Relaxed structures from a DFT study of dmap adsorbed on Ni/Si-terminated NiSi(111) precovered with 7.8 O per nm²

They can include metastable forms and reference structures, such as a clean host or a free molecule. Learned potentials proposed many of the starting structures, and made any amorphous part.

A slab (Ni42O9Si48), relaxed in rev-vdW-DF2 with the first 51 atoms held:
99
Lattice="12.2077 0 0 -3.6401 9.4845 0 0 0 22.5" pbc="T T F"
Si 10.925 0.632 6
Si 5.643 3.794 6
Si 0.36 6.955 6
Ni 10.224 2.833 6.214
Ni 4.942 5.995 6.214
Ni -0.341 9.156 6.214
Si 5.426 0.475 6.349
Si 0.144 3.637 6.349
Si 7.069 6.798 6.349
Si 1.746 1.488 6.425
Si 8.671 4.65 6.425
Si 3.389 7.811 6.425
Ni 3.874 2.291 6.56
Ni -1.409 5.453 6.56
Ni 5.516 8.614 6.56
Si 8.455 1.331 6.774
Si 3.172 4.492 6.774
Si -2.11 7.654 6.774
Ni 6.365 2.25 7.511
Ni 1.083 5.412 7.511
Ni 8.008 8.573 7.511
Ni -0.119 1.743 7.78
Ni 6.806 4.905 7.78
Ni 1.523 8.066 7.78
Si 9.998 2.662 8.517
Si 4.716 5.824 8.517
Si -0.567 8.985 8.517
Ni 2.372 1.702 8.731
Ni 9.297 4.863 8.731
Ni 4.015 8.025 8.731
Si 6.102 0.357 8.942
Si 4.499 2.505 8.866
Si 0.82 3.518 8.942
Si -0.783 5.667 8.866
Si 7.745 6.68 8.942
Si 6.142 8.828 8.866
Ni 8.229 1.16 9.077
Ni 2.947 4.321 9.077
Ni -2.336 7.483 9.077
Si 0.603 0.2 9.291
Si 7.528 3.361 9.291
Si 2.246 6.522 9.291
Ni 10.721 1.119 10.028
Ni 5.438 4.28 10.028
Ni 0.156 7.441 10.028
Ni 4.236 0.612 10.297
Ni -1.046 3.773 10.297
Ni 5.879 6.934 10.297
Si 2.147 1.531 11.033
Si 9.072 4.692 11.033
Si 3.789 7.854 11.033
Ni 8.398 6.876 11.249
Ni 6.706 0.603 11.348
Ni 1.397 3.728 11.312
Si 8.871 1.355 11.404
Si 3.532 4.528 11.352
Si -1.687 7.717 11.417
Si 5.195 2.397 11.499
Si -0.064 5.559 11.487
Si 6.939 8.676 11.492
Ni 0.453 0.008 11.571
Ni 7.346 3.159 11.554
Ni 2.056 6.362 11.596
Si 1.351 8.541 11.749
Si -0.335 2.194 11.809
Si 6.627 5.368 11.76
Ni 4.49 6.266 12.482
Ni 2.937 0.01 12.57
Ni 5.024 8.843 12.571
Ni 9.78 3.083 12.692
Ni 3.297 2.662 12.784
Ni -1.984 5.776 12.788
Si 8.076 6.53 13.571
Si 6.439 0.544 13.719
Si 1.254 3.036 13.654
Ni 0.453 6 13.686
Ni 7.246 8.595 13.834
Ni 5.594 2.721 13.868
Si 3.999 4.48 13.907
Si -1.006 7.597 13.947
Si 9.287 1.156 13.956
Ni -0.317 1.509 13.96
Ni 6.21 5.101 13.959
Ni 1.245 8.363 13.964
Si 5.524 7.28 14.245
Si 4.056 1.091 14.322
Si 8.512 4.137 14.305
Si -1.207 4.257 14.298
Si 2.889 6.869 14.433
Si 1.59 0.439 14.524
O 7.795 0.863 14.656
O 0.401 4.069 14.763
O 7.069 3.6 14.895
O 2.924 5.241 14.937
O 10.477 0.734 15.009
O -2.087 8.305 15.029
O 4.249 7.437 15.314
O 2.868 1.032 15.505
O 9.785 4.231 15.454

A slab (Ni42O9Si48), relaxed in rev-vdW-DF2 with the first 51 atoms held:
99
Lattice="12.2077 0 0 -3.6401 9.4845 0 0 0 22.5" pbc="T T F"
Si 10.925 0.632 6
Si 5.643 3.794 6
Si 0.36 6.955 6
Ni 10.224 2.833 6.214
Ni 4.942 5.995 6.214
Ni -0.341 9.156 6.214
Si 5.426 0.475 6.349
Si 0.144 3.637 6.349
Si 7.069 6.798 6.349
Si 1.746 1.488 6.425
Si 8.671 4.65 6.425
Si 3.389 7.811 6.425
Ni 3.874 2.291 6.56
Ni -1.409 5.453 6.56
Ni 5.516 8.614 6.56
Si 8.455 1.331 6.774
Si 3.172 4.492 6.774
Si -2.11 7.654 6.774
Ni 6.365 2.25 7.511
Ni 1.083 5.412 7.511
Ni 8.008 8.573 7.511
Ni -0.119 1.743 7.78
Ni 6.806 4.905 7.78
Ni 1.523 8.066 7.78
Si 9.998 2.662 8.517
Si 4.716 5.824 8.517
Si -0.567 8.985 8.517
Ni 2.372 1.702 8.731
Ni 9.297 4.863 8.731
Ni 4.015 8.025 8.731
Si 6.102 0.357 8.942
Si 4.499 2.505 8.866
Si 0.82 3.518 8.942
Si -0.783 5.667 8.866
Si 7.745 6.68 8.942
Si 6.142 8.828 8.866
Ni 8.229 1.16 9.077
Ni 2.947 4.321 9.077
Ni -2.336 7.483 9.077
Si 0.603 0.2 9.291
Si 7.528 3.361 9.291
Si 2.246 6.522 9.291
Ni 10.721 1.119 10.028
Ni 5.438 4.28 10.028
Ni 0.156 7.441 10.028
Ni 4.236 0.612 10.297
Ni -1.046 3.773 10.297
Ni 5.879 6.934 10.297
Si 2.147 1.531 11.033
Si 9.072 4.692 11.033
Si 3.789 7.854 11.033
Ni 1.419 3.742 11.303
Ni 6.694 0.581 11.366
Si 8.834 1.325 11.379
Si 3.55 4.518 11.367
Ni 8.383 6.888 11.384
Si -1.69 7.669 11.417
Si 6.958 8.706 11.377
Si -0.05 5.547 11.492
Ni 0.474 0.021 11.632
Si 5.189 2.376 11.558
Ni 7.338 3.16 11.565
Ni 2.071 6.356 11.59
Si -0.304 2.221 11.747
Si 6.612 5.369 11.747
Si 1.348 8.53 11.773
Ni 4.505 6.25 12.518
Ni 5.094 8.747 12.544
Ni -0.718 9.442 12.526
Ni 9.749 3.062 12.606
Ni 3.263 2.644 12.815
Ni -1.932 5.694 12.813
Si 8.131 6.314 13.649
Ni 7.413 8.834 13.6
Si 1.223 3.067 13.709
Ni 0.525 5.945 13.679
Si 6.491 0.545 13.759
Si 9.472 0.994 13.836
Ni -0.553 1.688 13.872
Si 3.96 4.46 13.925
Ni 6.184 4.915 13.87
Si -0.962 7.53 13.924
Ni 5.472 2.594 14.023
Ni 1.257 8.368 14.011
Si 5.599 7.282 14.245
Si -1.205 4.046 14.308
Si 8.464 3.961 14.304
Si 1.227 0.259 14.372
Si 3.838 1 14.361
Si 2.952 6.897 14.462
O 7.954 0.836 14.581
O 0.424 4.169 14.817
O 7.011 3.465 14.914
O 7.204 7.18 14.872
O -2.198 8.13 14.899
O 2.951 5.273 14.98
O 4.364 7.416 15.332
O 2.486 0.94 15.367
O 9.752 4.022 15.436

A slab (Ni42O9Si48), relaxed in rev-vdW-DF2 with the first 51 atoms held:
99
Lattice="12.2077 0 0 -3.6401 9.4845 0 0 0 22.5" pbc="T T F"
Si 10.925 0.632 6
Si 5.643 3.794 6
Si 0.36 6.955 6
Ni 10.224 2.833 6.214
Ni 4.942 5.995 6.214
Ni -0.341 9.156 6.214
Si 5.426 0.475 6.349
Si 0.144 3.637 6.349
Si 7.069 6.798 6.349
Si 1.746 1.488 6.425
Si 8.671 4.65 6.425
Si 3.389 7.811 6.425
Ni 3.874 2.291 6.56
Ni -1.409 5.453 6.56
Ni 5.516 8.614 6.56
Si 8.455 1.331 6.774
Si 3.172 4.492 6.774
Si -2.11 7.654 6.774
Ni 6.365 2.25 7.511
Ni 1.083 5.412 7.511
Ni 8.008 8.573 7.511
Ni -0.119 1.743 7.78
Ni 6.806 4.905 7.78
Ni 1.523 8.066 7.78
Si 9.998 2.662 8.517
Si 4.716 5.824 8.517
Si -0.567 8.985 8.517
Ni 2.372 1.702 8.731
Ni 9.297 4.863 8.731
Ni 4.015 8.025 8.731
Si 6.102 0.357 8.942
Si 4.499 2.505 8.866
Si 0.82 3.518 8.942
Si -0.783 5.667 8.866
Si 7.745 6.68 8.942
Si 6.142 8.828 8.866
Ni 8.229 1.16 9.077
Ni 2.947 4.321 9.077
Ni -2.336 7.483 9.077
Si 0.603 0.2 9.291
Si 7.528 3.361 9.291
Si 2.246 6.522 9.291
Ni 10.721 1.119 10.028
Ni 5.438 4.28 10.028
Ni 0.156 7.441 10.028
Ni 4.236 0.612 10.297
Ni -1.046 3.773 10.297
Ni 5.879 6.934 10.297
Si 2.147 1.531 11.033
Si 9.072 4.692 11.033
Si 3.789 7.854 11.033
Ni 6.722 0.586 11.22
Ni 8.369 6.907 11.23
Ni 1.403 3.739 11.283
Si 3.545 4.539 11.376
Si -1.714 7.726 11.367
Si 8.888 1.343 11.458
Si 5.221 2.389 11.464
Si -0.063 5.562 11.539
Ni 2.054 6.338 11.545
Si 6.824 8.695 11.512
Ni 0.399 0.011 11.563
Ni 7.362 3.146 11.565
Si 6.63 5.356 11.746
Si -0.333 2.206 11.778
Si 1.352 8.54 11.766
Ni 2.89 0.014 12.556
Ni 9.827 3.126 12.6
Ni 4.443 6.267 12.631
Ni 3.314 2.607 12.734
Ni -1.971 5.813 12.821
Ni 4.85 8.938 12.806
Si 8.131 6.457 13.545
Si 6.483 0.367 13.553
Si 1.243 3.062 13.586
Ni 7.416 8.553 13.728
Ni 5.769 2.545 13.803
Ni -0.362 1.545 13.908
Si 4.198 4.265 13.886
Ni 6.379 5.013 13.923
Ni 0.315 6.103 13.919
Si -1.244 7.675 13.888
Ni 1.069 8.423 13.977
Si 9.296 1.013 14.181
Si 5.691 7.28 14.247
Si 4.069 1.108 14.3
Si -1.267 4.241 14.275
Si 1.578 0.559 14.509
Si 8.674 3.169 14.633
O 0.401 4.154 14.646
Si 3.347 6.463 14.752
O 1.825 6.988 14.939
O 7.133 3.576 14.951
O -2.219 8.43 15.031
O 10.648 0.595 15.05
O 3.351 4.858 15.2
O 2.879 1.086 15.49
O 9.876 3.952 15.535
O 4.595 7.238 15.55

A slab (C5H12NNi42O10Si48), relaxed in rev-vdW-DF2 with the first 51 atoms held:
118
Lattice="12.2077 0 0 -3.6401 9.4845 0 0 0 25" pbc="T T F"
Si 10.925 0.632 6
Si 5.643 3.794 6
Si 0.36 6.955 6
Ni 10.224 2.833 6.214
Ni 4.942 5.995 6.214
Ni -0.341 9.156 6.214
Si 5.426 0.475 6.349
Si 0.144 3.637 6.349
Si 7.069 6.798 6.349
Si 1.746 1.488 6.425
Si 8.671 4.65 6.425
Si 3.389 7.811 6.425
Ni 3.874 2.291 6.56
Ni -1.409 5.453 6.56
Ni 5.516 8.614 6.56
Si 8.455 1.331 6.774
Si 3.172 4.492 6.774
Si -2.11 7.654 6.774
Ni 6.365 2.25 7.511
Ni 1.083 5.412 7.511
Ni 8.008 8.573 7.511
Ni -0.119 1.743 7.78
Ni 6.806 4.905 7.78
Ni 1.523 8.066 7.78
Si 9.998 2.662 8.517
Si 4.716 5.824 8.517
Si -0.567 8.985 8.517
Ni 2.372 1.702 8.731
Ni 9.297 4.863 8.731
Ni 4.015 8.025 8.731
Si 6.102 0.357 8.942
Si 4.499 2.505 8.866
Si 0.82 3.518 8.942
Si -0.783 5.667 8.866
Si 7.745 6.68 8.942
Si 6.142 8.828 8.866
Ni 8.229 1.16 9.077
Ni 2.947 4.321 9.077
Ni -2.336 7.483 9.077
Si 0.603 0.2 9.291
Si 7.528 3.361 9.291
Si 2.246 6.522 9.291
Ni 10.721 1.119 10.028
Ni 5.438 4.28 10.028
Ni 0.156 7.441 10.028
Ni 4.236 0.612 10.296
Ni -1.046 3.773 10.296
Ni 5.879 6.934 10.296
Si 2.147 1.531 11.033
Si 9.072 4.692 11.033
Si 3.789 7.854 11.033
Ni 6.717 0.539 11.278
Si 5.242 2.394 11.325
Ni 1.409 3.716 11.271
Si 3.543 4.443 11.32
Ni 8.292 6.839 11.296
Ni 2.01 6.312 11.447
Si -1.753 7.721 11.382
Si 8.864 1.316 11.481
Si 6.85 8.639 11.483
Ni 0.408 0.085 11.63
Ni 7.358 3.178 11.587
Si -0.14 5.566 11.608
Si 1.307 8.484 11.773
Si -0.378 2.405 11.944
Si 6.527 5.378 11.866
Ni 9.713 3.167 12.508
Ni 4.394 6.153 12.507
Ni -0.756 9.411 12.598
Ni 3.444 2.475 12.721
Ni 4.909 8.792 12.837
Ni -2.048 5.98 12.866
Ni 10.648 0.763 13.071
Ni 5.911 2.326 13.467
Si 6.555 0.194 13.588
Si 1.427 3.381 13.63
Ni 1.883 5.595 13.729
Si 0.628 0.558 13.882
Si 3.809 4.353 13.917
Si 8.142 6.182 13.895
Si 7.986 3.168 14.027
Ni 6.046 4.816 13.961
Ni 1.181 8.115 13.978
Si -1.487 7.803 14.072
Si 4.295 0.938 14.238
Si 3.426 7.329 14.223
Ni -0.833 2.755 14.3
Si -0.298 5.507 14.471
O 1.24 1.968 14.63
O 7.904 4.722 14.767
O 7.226 7.237 14.799
Si 5.866 8.192 14.827
O -2.551 8.8 14.915
Si 9.833 1.366 15.072
O -0.396 7.12 15.183
O 8.428 2.195 15.345
O -0.831 4.331 15.428
O 4.606 4.343 15.41
O 4.548 7.379 15.504
O 6.147 9.43 15.93
N 4.329 1.146 16.339
H 6.048 2.385 16.289
H 6.154 0.043 16.498
H 1.016 8.531 16.538
H 2.329 1.864 16.572
H 2.521 0.11 16.721
C 4.429 3.751 16.706
C 5.077 2.372 16.811
H 3.342 3.705 16.893
C 1.479 9.471 16.863
C 2.977 1.077 16.964
H 6.177 4.717 17.547
H 4.701 5.712 17.552
C 5.087 4.697 17.706
H 5.276 2.191 17.882
H 5.122 0.035 17.964
H 3.084 1.172 18.057
H 4.883 4.379 18.738

A slab (C5H12NNi42O10Si48), relaxed in rev-vdW-DF2 with the first 51 atoms held:
118
Lattice="12.2077 0 0 -3.6401 9.4845 0 0 0 25" pbc="T T F"
Si 10.925 0.632 6
Si 5.643 3.794 6
Si 0.36 6.955 6
Ni 10.224 2.833 6.214
Ni 4.942 5.995 6.214
Ni -0.341 9.156 6.214
Si 5.426 0.475 6.349
Si 0.144 3.637 6.349
Si 7.069 6.798 6.349
Si 1.746 1.488 6.425
Si 8.671 4.65 6.425
Si 3.389 7.811 6.425
Ni 3.874 2.291 6.56
Ni -1.409 5.453 6.56
Ni 5.516 8.614 6.56
Si 8.455 1.331 6.774
Si 3.172 4.492 6.774
Si -2.11 7.654 6.774
Ni 6.365 2.25 7.511
Ni 1.083 5.412 7.511
Ni 8.008 8.573 7.511
Ni -0.119 1.743 7.78
Ni 6.806 4.905 7.78
Ni 1.523 8.066 7.78
Si 9.998 2.662 8.517
Si 4.716 5.824 8.517
Si -0.567 8.985 8.517
Ni 2.372 1.702 8.731
Ni 9.297 4.863 8.731
Ni 4.015 8.025 8.731
Si 6.102 0.357 8.942
Si 4.499 2.505 8.866
Si 0.82 3.518 8.942
Si -0.783 5.667 8.866
Si 7.745 6.68 8.942
Si 6.142 8.828 8.866
Ni 8.229 1.16 9.077
Ni 2.947 4.321 9.077
Ni -2.336 7.483 9.077
Si 0.603 0.2 9.291
Si 7.528 3.361 9.291
Si 2.246 6.522 9.291
Ni 10.721 1.119 10.028
Ni 5.438 4.28 10.028
Ni 0.156 7.441 10.028
Ni 4.236 0.612 10.296
Ni -1.046 3.773 10.296
Ni 5.879 6.934 10.296
Si 2.147 1.531 11.033
Si 9.072 4.692 11.033
Si 3.789 7.854 11.033
Ni 6.717 0.539 11.278
Si 5.242 2.394 11.325
Ni 1.41 3.716 11.271
Si 3.543 4.444 11.32
Ni 8.292 6.84 11.296
Ni 2.01 6.312 11.448
Si -1.753 7.721 11.382
Si 8.864 1.315 11.481
Si 6.85 8.639 11.483
Ni 0.408 0.085 11.63
Ni 7.358 3.178 11.587
Si -0.14 5.566 11.607
Si 1.307 8.484 11.773
Si -0.378 2.404 11.944
Si 6.527 5.378 11.866
Ni 9.713 3.167 12.508
Ni 4.394 6.153 12.508
Ni -0.756 9.411 12.598
Ni 3.444 2.475 12.721
Ni 4.909 8.792 12.837
Ni -2.048 5.981 12.866
Ni 10.648 0.763 13.071
Ni 5.911 2.326 13.467
Si 6.555 0.194 13.588
Si 1.427 3.382 13.629
Ni 1.884 5.596 13.73
Si 0.628 0.558 13.881
Si 3.809 4.353 13.918
Si 8.142 6.182 13.895
Si 7.986 3.168 14.027
Ni 6.046 4.816 13.961
Ni 1.181 8.115 13.979
Si -1.487 7.803 14.072
Si 4.294 0.939 14.238
Si 3.427 7.33 14.223
Ni -0.833 2.755 14.3
Si -0.298 5.507 14.471
O 1.24 1.968 14.629
O 7.905 4.722 14.767
O 7.226 7.237 14.799
Si 5.867 8.192 14.827
O -2.55 8.801 14.916
Si 9.834 1.366 15.073
O -0.396 7.119 15.183
O 8.429 2.195 15.345
O -0.831 4.331 15.428
O 4.61 4.343 15.409
O 4.549 7.379 15.504
O 6.148 9.431 15.93
N 4.327 1.15 16.338
H 6.054 2.377 16.282
H 6.142 0.032 16.501
H 0.995 8.532 16.542
H 2.334 1.887 16.571
H 2.509 0.131 16.72
C 4.448 3.754 16.709
C 5.086 2.371 16.808
H 3.363 3.717 16.911
C 1.467 9.469 16.865
C 2.974 1.094 16.963
H 6.215 4.71 17.52
H 4.745 5.714 17.549
C 5.128 4.696 17.697
H 5.289 2.187 17.878
H 5.108 0.035 17.966
H 3.082 1.189 18.056
H 4.938 4.38 18.733

A slab (C5H12NNi42O10Si48), relaxed in rev-vdW-DF2 with the first 51 atoms held:
118
Lattice="12.2077 0 0 -3.6401 9.4845 0 0 0 25" pbc="T T F"
Si 10.925 0.632 6
Si 5.643 3.794 6
Si 0.36 6.955 6
Ni 10.224 2.833 6.214
Ni 4.942 5.995 6.214
Ni -0.341 9.156 6.214
Si 5.426 0.475 6.349
Si 0.144 3.637 6.349
Si 7.069 6.798 6.349
Si 1.746 1.488 6.425
Si 8.671 4.65 6.425
Si 3.389 7.811 6.425
Ni 3.874 2.291 6.56
Ni -1.409 5.453 6.56
Ni 5.516 8.614 6.56
Si 8.455 1.331 6.774
Si 3.172 4.492 6.774
Si -2.11 7.654 6.774
Ni 6.365 2.25 7.511
Ni 1.083 5.412 7.511
Ni 8.008 8.573 7.511
Ni -0.119 1.743 7.78
Ni 6.806 4.905 7.78
Ni 1.523 8.066 7.78
Si 9.998 2.662 8.517
Si 4.716 5.824 8.517
Si -0.567 8.985 8.517
Ni 2.372 1.702 8.731
Ni 9.297 4.863 8.731
Ni 4.015 8.025 8.731
Si 6.102 0.357 8.942
Si 4.499 2.505 8.866
Si 0.82 3.518 8.942
Si -0.783 5.667 8.866
Si 7.745 6.68 8.942
Si 6.142 8.828 8.866
Ni 8.229 1.16 9.077
Ni 2.947 4.321 9.077
Ni -2.336 7.483 9.077
Si 0.603 0.2 9.291
Si 7.528 3.361 9.291
Si 2.246 6.522 9.291
Ni 10.721 1.119 10.028
Ni 5.438 4.28 10.028
Ni 0.156 7.441 10.028
Ni 4.236 0.612 10.296
Ni -1.046 3.773 10.296
Ni 5.879 6.934 10.296
Si 2.147 1.531 11.033
Si 9.072 4.692 11.033
Si 3.789 7.854 11.033
Ni 6.763 0.586 11.231
Ni 8.334 6.902 11.177
Ni 1.385 3.707 11.29
Si 5.24 2.379 11.355
Si 3.517 4.449 11.36
Si -1.724 7.71 11.399
Ni 2.046 6.322 11.487
Si 6.845 8.64 11.473
Ni 0.4 0.041 11.604
Si 8.904 1.34 11.562
Ni 7.367 3.183 11.596
Si -0.132 5.568 11.622
Si 6.663 5.429 11.767
Si 1.345 8.524 11.761
Si -0.412 2.305 11.917
Ni 4.512 6.127 12.471
Ni -0.787 9.445 12.545
Ni 9.718 3.205 12.605
Ni 3.402 2.491 12.74
Ni -2.121 5.94 12.757
Ni 4.918 8.768 12.834
Ni 10.662 0.618 13.192
Si 6.524 0.164 13.506
Ni 5.857 2.348 13.543
Si 1.425 3.21 13.65
Ni 1.221 5.442 13.622
Ni 6.338 4.748 13.784
Si 0.758 0.28 13.866
Si 4.247 4.21 13.869
Si 8.183 6.143 13.948
Ni 0.981 8.161 13.927
Si 7.967 3.092 14.15
Si 4.252 0.899 14.22
Si 3.669 7.23 14.239
Ni -0.74 2.67 14.28
Si -1.197 7.459 14.31
Si -0.938 4.87 14.361
O 1.125 1.768 14.652
O 2.155 6.789 14.768
O 8.003 4.688 14.866
O 7.4 7.279 14.866
Si 6.097 8.302 14.86
O -2.348 8.561 14.901
Si 9.943 1.445 15.255
O 8.441 2.123 15.443
O 3.901 4.512 15.475
O -1.018 6.182 15.457
O 4.764 7.447 15.47
H 2.544 3.048 16.017
O 6.307 9.472 16.052
N 4.263 1.113 16.307
H 5.469 2.848 16.295
H 6.359 0.7 16.369
C 3.427 3.566 16.435
H 1.651 8.737 16.474
H 2.147 1.101 16.618
C 5.425 0.298 16.785
C 4.522 2.529 16.757
H -0.697 9 16.756
C 3.04 0.583 16.979
H 2.239 5.101 17.365
C 2.994 4.358 17.659
H 4.677 2.473 17.849
H 5.463 0.353 17.885
H 3.15 0.72 18.067
H 3.855 4.888 18.093
H 2.562 3.69 18.42

A slab (Ni42O9Si48), relaxed in rev-vdW-DF2 with the first 51 atoms held:
99
Lattice="12.2077 0 0 -3.6401 9.4845 0 0 0 25" pbc="T T F"
Si 10.925 0.632 6
Si 5.643 3.794 6
Si 0.36 6.955 6
Ni 10.224 2.833 6.214
Ni 4.942 5.995 6.214
Ni -0.341 9.156 6.214
Si 5.426 0.475 6.349
Si 0.144 3.637 6.349
Si 7.069 6.798 6.349
Si 1.746 1.488 6.425
Si 8.671 4.65 6.425
Si 3.389 7.811 6.425
Ni 3.874 2.291 6.56
Ni -1.409 5.453 6.56
Ni 5.516 8.614 6.56
Si 8.455 1.331 6.774
Si 3.172 4.492 6.774
Si -2.11 7.654 6.774
Ni 6.365 2.25 7.511
Ni 1.083 5.412 7.511
Ni 8.008 8.573 7.511
Ni -0.119 1.743 7.78
Ni 6.806 4.905 7.78
Ni 1.523 8.066 7.78
Si 9.998 2.662 8.517
Si 4.716 5.824 8.517
Si -0.567 8.985 8.517
Ni 2.372 1.702 8.731
Ni 9.297 4.863 8.731
Ni 4.015 8.025 8.731
Si 6.102 0.357 8.942
Si 4.499 2.505 8.866
Si 0.82 3.518 8.942
Si -0.783 5.667 8.866
Si 7.745 6.68 8.942
Si 6.142 8.828 8.866
Ni 8.229 1.16 9.077
Ni 2.947 4.321 9.077
Ni -2.336 7.483 9.077
Si 0.603 0.2 9.291
Si 7.528 3.361 9.291
Si 2.246 6.522 9.291
Ni 10.721 1.119 10.028
Ni 5.438 4.28 10.028
Ni 0.156 7.441 10.028
Ni 4.236 0.612 10.296
Ni -1.046 3.773 10.296
Ni 5.879 6.934 10.296
Si 2.147 1.531 11.033
Si 9.072 4.692 11.033
Si 3.789 7.854 11.033
Ni 6.751 0.532 11.241
Ni 1.411 3.719 11.273
Ni 8.315 6.857 11.258
Si 5.284 2.374 11.367
Si 3.545 4.457 11.358
Si -1.755 7.695 11.359
Si 8.878 1.329 11.484
Ni 2.012 6.315 11.465
Si 6.857 8.638 11.483
Ni 0.415 0.073 11.619
Ni 7.358 3.182 11.622
Si -0.131 5.554 11.57
Si 1.328 8.498 11.803
Si -0.37 2.4 11.938
Si 6.56 5.407 11.858
Ni 9.703 3.161 12.524
Ni 4.425 6.182 12.479
Ni -0.761 9.373 12.516
Ni 3.431 2.432 12.627
Ni -2.011 5.97 12.843
Ni 4.925 8.83 12.832
Ni 10.681 0.763 13.074
Si 6.582 0.266 13.585
Ni 5.773 2.429 13.632
Si 1.506 3.357 13.648
Ni 2.088 5.534 13.749
Si 0.671 0.551 13.892
Si 4.032 4.24 13.925
Si 8.163 6.191 13.861
Ni 6.111 4.864 13.951
Ni 1.282 8.106 14.031
Si 4.243 0.832 14.136
Si 7.92 3.184 14.09
Si -1.452 7.791 14.069
Si 3.506 7.363 14.231
Ni -0.788 2.769 14.266
Si -0.141 5.531 14.414
O 1.313 1.949 14.625
O 7.965 4.758 14.779
O 7.316 7.296 14.761
Si 5.948 8.223 14.818
O -2.492 8.795 14.909
Si 9.863 1.404 15.069
O -0.3 7.119 15.114
O -0.772 4.36 15.315
O 8.459 2.211 15.35
O 4.661 7.356 15.466
O 6.209 9.466 15.907
